Relaxed crystal structures

SrGaO(BO3) (Pccn), relaxed in r2SCAN:
{"group": "Pccn", "cell": {"a": 8.942, "b": 15.323, "c": 5.808}, "sites": [["Sr", "8e", 0.1171, 0.1489, 0.112], ["Ga", "8e", 0.2387, 0.5511, 0.1289], ["B", "8e", 0.019, 0.6436, 0.867], ["O", "8e", 0.0706, 0.6175, 0.0817], ["O", "8e", 0.097, 0.6236, 0.6675], ["O", "8e", 0.1112, 0.1892, 0.6487], ["O", "8e", 0.2257, 0.0197, 0.881]]}

Lu2ScGa5O12 (I41/acd), relaxed in r2SCAN:
{"group": "I4_1/acd", "origin": 2, "cell": {"a": 12.124, "c": 12.056}, "sites": [["Sc", "8b", 0, 0.25, 0.125], ["Lu", "16e", 0.1242, 0, 0.25], ["Ga", "16c", 0, 0, 0], ["Ga", "8a", 0, 0.25, 0.375], ["Ga", "16e", 0.3749, 0, 0.25], ["O", "32g", -0.0273, 0.0589, 0.1503], ["O", "32g", 0.0557, 0.1525, -0.0228], ["O", "32g", 0.1503, -0.0269, 0.058]]}

Lu5ScGa10O24 (I-4c2), relaxed in r2SCAN:
{"group": "I-4c2", "cell": {"a": 12.147, "c": 12.114}, "sites": [["Sc", "4a", 0, 0, 0.25], ["Lu", "4d", 0, 0.5, 0], ["Lu", "16i", 0.1246, 0.7507, 0.8746], ["Ga", "4b", 0, 0, 0], ["Ga", "4c", 0, 0.5, 0.25], ["Ga", "16i", 0.3749, 0.7494, 0.8746], ["Ga", "16i", -0.0005, 0.7511, 0.6255], ["O", "16i", -0.0271, 0.8096, 0.7755], ["O", "16i", 0.0553, 0.9029, 0.6024], ["O", "16i", 0.1504, 0.7235, 0.682], ["O", "16i", 0.0268, 0.6936, 0.4746], ["O", "16i", -0.0573, 0.5999, 0.6518], ["O", "16i", -0.1504, 0.777, 0.567]]}

Lu9Sc3Ga20O48 (R32), relaxed in r2SCAN:
{"group": "R32", "cell": {"a": 17.127, "c": 10.508}, "sites": [["Sc", "9d", 0.1235, 0, 0], ["Lu", "9d", 0.6252, 0, 0], ["Lu", "9e", 0.8751, 0, 0.5], ["Lu", "9e", 0.3751, 0, 0.5], ["Ga", "6c", 0, 0, 0.2473], ["Ga", "18f", 0.4991, -0.0013, 0.7498], ["Ga", "18f", 0.8345, 0.0417, 0.1651], ["Ga", "18f", 0.1665, 0.9584, 0.3327], ["O", "18f", 0.0848, 0.0897, 0.8757], ["O", "18f", 0.9135, 0.9102, 0.6301], ["O", "18f", 0.8446, 0.2779, 0.4952], ["O", "18f", 0.1538, 0.7236, 0.0019], ["O", "18f", 0.2846, 0.0382, 0.3724], ["O", "18f", 0.7159, 0.962, 0.1273], ["O", "18f", 0.7786, 0.591, 0.2625], ["O", "18f", 0.2178, 0.4054, 0.2392]]}

Lu5ScGa10O24 (I4122), relaxed in r2SCAN:
{"group": "I4_122", "cell": {"a": 12.149, "c": 12.112}, "sites": [["Sc", "4a", 0, 0, 0], ["Lu", "4b", 0, 0, 0.5], ["Lu", "8f", 0.8757, 0.25, 0.125], ["Lu", "8f", 0.3752, 0.25, 0.125], ["Ga", "8c", 0, 0, 0.2476], ["Ga", "8f", 0.625, 0.25, 0.125], ["Ga", "8f", 0.1253, 0.25, 0.125], ["Ga", "16g", -0.0007, 0.7508, 0.8765], ["O", "16g", -0.0273, 0.8093, 0.0262], ["O", "16g", 0.0556, 0.9023, 0.8537], ["O", "16g", 0.1502, 0.7227, 0.933], ["O", "16g", 0.0267, 0.6935, 0.7253], ["O", "16g", -0.057, 0.5992, 0.903], ["O", "16g", -0.1506, 0.7761, 0.818]]}

Lu5ScGa10O24 (C2), relaxed in r2SCAN:
{"group": "I2", "cell": {"a": 12.221, "b": 12.051, "c": 12.261, "beta": 89.74}, "sites": [["Ga", "2a", 0, 1.0008, 0], ["Ga", "2b", 0.5, 0.2478, 0], ["Lu", "2a", 0, 0.4975, 0], ["Lu", "2b", 0.5, 0.7462, 0], ["Lu", "4c", 0.2492, 0.124, 0.8775], ["Lu", "4c", 0.3791, 0.374, 0.7521], ["Lu", "4c", 0.2496, 0.1208, 0.3765], ["Lu", "4c", 0.8771, 0.3715, 0.7509], ["Ga", "2a", 0, 0.2397, 0], ["Ga", "2a", 0, 0.7546, 0], ["Ga", "2b", 0.5, 0.492, 0], ["Ga", "2b", 0.5, 0.0045, 0], ["Ga", "4c", 0.2512, 0.1197, 0.6269], ["Ga", "4c", 0.125, 0.3734, 0.7529], ["Ga", "4c", 0.2488, 0.126, 0.1295], ["Ga", "4c", 0.6283, 0.3708, 0.7576], ["Sc", "4c", 0.7515, 0.8764, -0.0023], ["Ga", "4c", 0.4981, 0.1262, 0.2491], ["Ga", "4c", -0.0018, 0.1187, 0.7483], ["Ga", "4c", 0.7492, 0.8686, 0.5009], ["O", "4c", 0.812, 0.0311, 0.969], ["O", "4c", 0.4714, 0.2718, 0.19], ["O", "4c", 0.9694, 0.9703, 0.7937], ["O", "4c", 0.805, 0.7221, 0.5296], ["O", "4c", 0.9131, 0.8644, 0.0603], ["O", "4c", 0.5564, 0.1098, 0.0929], ["O", "4c", 0.05, 0.1319, 0.9043], ["O", "4c", 0.9057, 0.8856, 0.4466], ["O", "4c", 0.7209, 0.9352, 0.1553], ["O", "4c", 0.6493, 0.1818, 0.2784], ["O", "4c", 0.1502, 0.0645, 0.7231], ["O", "4c", 0.7213, 0.8129, 0.351], ["O", "4c", 0.6928, 0.7174, 0.0279], ["O", "4c", 0.5256, 0.975, 0.3061], ["O", "4c", 0.029, 0.2712, 0.696], ["O", "4c", 0.6923, 0.0193, 0.4712], ["O", "4c", 0.5935, 0.9024, 0.9384], ["O", "4c", 0.4421, 0.1531, 0.4034], ["O", "4c", 0.9433, 0.0942, 0.5966], ["O", "4c", 0.5964, 0.8413, 0.5571], ["O", "4c", 0.776, 0.8131, 0.8431], ["O", "4c", 0.3492, 0.0667, 0.225], ["O", "4c", 0.8507, 0.1799, 0.7717], ["O", "4c", 0.7719, 0.9298, 0.6473]]}
